Relaxed structures: YAgAl4Ge2

Films of YAgAl4Ge2 with (11-20) faces were cut to different thicknesses. Each has the bulk's composition, and bare surfaces. Indices refer to the conventional cell of the ordered crystal (R-3m). The in-plane lattice was held at the bulk's, and all atoms relaxed.

The (11-20) surface of YAgAl4Ge2 (R-3m), 4.2 Å film, relaxed in r2SCAN:
16
Lattice="10.6224 0.0196 0 -1.6813 7.0947 0 0 0 15.1003" pbc="T T F"
Ag 5.311 0.01 6.298
Ge 1.411 1.802 6.417
Al 3.965 2.301 6.449
Al 4.976 4.813 6.449
Ge 7.53 5.312 6.417
Al 7.798 0.307 6.717
Al 1.143 6.807 6.717
Y -0.841 3.547 6.944
Y 0 0 8.156
Al 1.984 3.26 8.383
Al 6.957 3.854 8.383
Al 5.816 1.266 8.651
Ge 8.371 1.764 8.683
Ge 0.57 5.35 8.683
Al 3.125 5.848 8.651
Ag 4.471 3.557 8.802

The (11-20) surface of YAgAl4Ge2 (R-3m), 4.2 Å film, relaxed in PBEsol:
16
Lattice="10.5188 0.0005 0 -1.6776 7.0792 0 0 0 15.1003" pbc="T T F"
Ag 5.259 0 6.314
Ge 1.369 1.77 6.377
Ge 7.473 5.309 6.377
Al 3.927 2.275 6.453
Al 4.914 4.805 6.453
Al 7.744 0.328 6.731
Al 1.097 6.751 6.731
Y -0.839 3.54 6.948
Y 0 0 8.153
Al 1.936 3.212 8.369
Al 6.905 3.868 8.369
Al 5.753 1.265 8.647
Al 3.088 5.814 8.647
Ge 8.311 1.77 8.724
Ge 0.53 5.31 8.724
Ag 4.421 3.54 8.786

The (11-20) surface of YAgAl4Ge2 (R-3m), 6.3 Å film, relaxed in r2SCAN:
24
Lattice="10.6224 0.0196 0 -1.6813 7.0947 0 0 0 17.2006" pbc="T T F"
Ge 1.374 1.68 6.357
Ge 7.567 5.434 6.357
Ag 5.311 0.01 6.497
Al 3.858 2.251 6.468
Al 5.083 4.863 6.468
Al 7.853 0.401 6.692
Y -0.841 3.547 6.679
Al 1.088 6.714 6.692
Y 0 0 8.6
Al 5.858 1.422 8.6
Ge 8.404 1.995 8.6
Al 1.933 2.819 8.6
Ag 4.471 3.557 8.6
Al 7.008 4.295 8.6
Ge 0.537 5.119 8.6
Al 3.083 5.692 8.6
Al 7.853 0.401 10.509
Y -0.841 3.547 10.522
Al 1.088 6.714 10.509
Ag 5.311 0.01 10.704
Al 3.858 2.251 10.733
Al 5.083 4.863 10.733
Ge 1.374 1.68 10.844
Ge 7.567 5.434 10.844

The (11-20) surface of YAgAl4Ge2 (R-3m), 6.3 Å film, relaxed in PBEsol:
24
Lattice="10.5188 0.0005 0 -1.6776 7.0792 0 0 0 17.2006" pbc="T T F"
Ge 1.315 1.655 6.344
Ge 7.526 5.424 6.344
Ag 5.259 0 6.489
Al 3.812 2.23 6.469
Al 5.029 4.85 6.469
Al 7.798 0.401 6.702
Y -0.839 3.54 6.688
Al 1.043 6.678 6.702
Y 0 0 8.6
Al 5.792 1.404 8.6
Ge 8.334 1.995 8.6
Al 1.882 2.78 8.6
Ag 4.421 3.54 8.6
Al 6.959 4.3 8.6
Ge 0.507 5.085 8.6
Al 3.049 5.675 8.6
Al 7.798 0.401 10.498
Y -0.839 3.54 10.512
Al 1.043 6.678 10.498
Ag 5.259 0 10.712
Al 3.812 2.23 10.732
Al 5.029 4.85 10.732
Ge 1.315 1.655 10.857
Ge 7.526 5.424 10.857

The (11-20) surface of YAgAl4Ge2 (R-3m), 8.4 Å film, relaxed in r2SCAN:
32
Lattice="10.6224 0.0196 0 -1.6813 7.0947 0 0 0 19.301" pbc="T T F"
Ag 5.311 0.01 6.369
Ge 1.39 1.729 6.364
Al 3.947 2.295 6.38
Al 4.994 4.819 6.38
Ge 7.551 5.385 6.364
Al 7.804 0.324 6.681
Al 1.137 6.79 6.681
Y -0.841 3.547 6.753
Y 0 0 8.432
Al 5.801 1.389 8.519
Al 1.951 2.931 8.542
Al 6.99 4.183 8.542
Al 3.14 5.725 8.519
Ge 8.385 1.957 8.625
Ge 0.556 5.157 8.625
Ag 4.471 3.557 8.663
Ag 5.311 0.01 10.638
Ge 1.397 1.61 10.676
Ge 7.545 5.505 10.676
Al 7.83 0.636 10.759
Al 3.981 2.178 10.782
Al 4.961 4.936 10.782
Al 1.111 6.478 10.759
Y -0.841 3.547 10.869
Y 0 0 12.548
Al 1.978 3.243 12.62
Al 6.963 3.871 12.62
Al 5.835 1.272 12.921
Ge 8.392 1.838 12.937
Ag 4.471 3.557 12.932
Ge 0.549 5.277 12.937
Al 3.106 5.843 12.921

The (11-20) surface of YAgAl4Ge2 (R-3m), 8.4 Å film, relaxed in PBEsol:
32
Lattice="10.5188 0.0005 0 -1.6776 7.0792 0 0 0 19.301" pbc="T T F"
Ge 1.337 1.7 6.345
Ge 7.504 5.38 6.345
Ag 5.259 0 6.382
Al 3.887 2.256 6.401
Al 4.954 4.824 6.401
Al 7.762 0.355 6.683
Al 1.079 6.724 6.683
Y -0.839 3.54 6.763
Y 0 0 8.443
Al 5.757 1.373 8.538
Al 1.901 2.899 8.53
Al 6.941 4.181 8.53
Al 3.084 5.706 8.538
Ag 4.421 3.54 8.643
Ge 8.325 1.962 8.652
Ge 0.516 5.117 8.652
Ge 1.355 1.578 10.649
Ge 7.486 5.502 10.649
Ag 5.259 0 10.658
Al 7.779 0.641 10.771
Al 3.923 2.167 10.763
Al 4.918 4.913 10.763
Al 1.062 6.438 10.771
Y -0.839 3.54 10.857
Y 0 0 12.538
Al 1.918 3.185 12.618
Al 6.923 3.895 12.618
Al 5.793 1.284 12.899
Ag 4.421 3.54 12.919
Al 3.048 5.795 12.899
Ge 8.343 1.84 12.956
Ge 0.498 5.24 12.956

The (11-20) surface of YAgAl4Ge2 (R-3m), 10.5 Å film, relaxed in r2SCAN:
40
Lattice="10.6224 0.0196 0 -1.6813 7.0947 0 0 0 21.4013" pbc="T T F"
Ag 5.311 0.01 6.359
Ge 1.396 1.722 6.376
Al 3.904 2.271 6.409
Al 5.037 4.844 6.409
Ge 7.545 5.393 6.376
Al 7.84 0.426 6.558
Al 1.101 6.689 6.558
Y -0.841 3.547 6.695
Y 0 0 8.453
Al 5.818 1.366 8.528
Al 3.124 5.748 8.528
Ge 8.362 1.957 8.606
Al 1.931 2.903 8.567
Ag 4.471 3.557 8.641
Al 7.011 4.211 8.567
Ge 0.579 5.157 8.606
Ag 5.311 0.01 10.701
Al 7.848 0.607 10.701
Ge 1.341 1.552 10.701
Al 3.887 2.16 10.701
Y -0.841 3.547 10.701
Al 5.054 4.954 10.701
Ge 7.6 5.562 10.701
Al 1.093 6.507 10.701
Ge 8.362 1.957 12.795
Al 1.931 2.903 12.835
Ag 4.471 3.557 12.76
Al 7.011 4.211 12.835
Ge 0.579 5.157 12.795
Y 0 0 12.949
Al 5.818 1.366 12.873
Al 3.124 5.748 12.873
Y -0.841 3.547 14.707
Al 7.84 0.426 14.844
Al 1.101 6.689 14.844
Ag 5.311 0.01 15.043
Ge 1.396 1.722 15.025
Al 3.904 2.271 14.992
Al 5.037 4.844 14.992
Ge 7.545 5.393 15.025

The (11-20) surface of YAgAl4Ge2 (R-3m), 10.5 Å film, relaxed in PBEsol:
40
Lattice="10.5188 0.0005 0 -1.6776 7.0792 0 0 0 21.4013" pbc="T T F"
Ag 5.259 0 6.364
Ge 1.344 1.701 6.365
Al 3.859 2.246 6.416
Al 4.982 4.834 6.416
Ge 7.497 5.379 6.365
Al 7.79 0.435 6.576
Al 1.051 6.644 6.576
Y -0.839 3.54 6.722
Y 0 0 8.468
Al 5.763 1.353 8.534
Al 3.078 5.727 8.534
Ge 8.302 1.95 8.622
Al 1.877 2.874 8.567
Ag 4.421 3.54 8.637
Al 6.964 4.205 8.567
Ge 0.539 5.129 8.622
Ag 5.259 0 10.701
Al 7.791 0.595 10.701
Ge 1.287 1.531 10.701
Al 3.839 2.149 10.701
Y -0.839 3.54 10.701
Al 5.002 4.931 10.701
Ge 7.555 5.549 10.701
Al 1.05 6.485 10.701
Ge 8.302 1.95 12.78
Al 1.877 2.874 12.834
Ag 4.421 3.54 12.764
Al 6.964 4.205 12.834
Ge 0.539 5.129 12.78
Y 0 0 12.934
Al 5.763 1.353 12.867
Al 3.078 5.727 12.867
Y -0.839 3.54 14.679
Al 7.79 0.435 14.826
Al 1.051 6.644 14.826
Ag 5.259 0 15.037
Ge 1.344 1.701 15.036
Al 3.859 2.246 14.986
Al 4.982 4.834 14.986
Ge 7.497 5.379 15.036
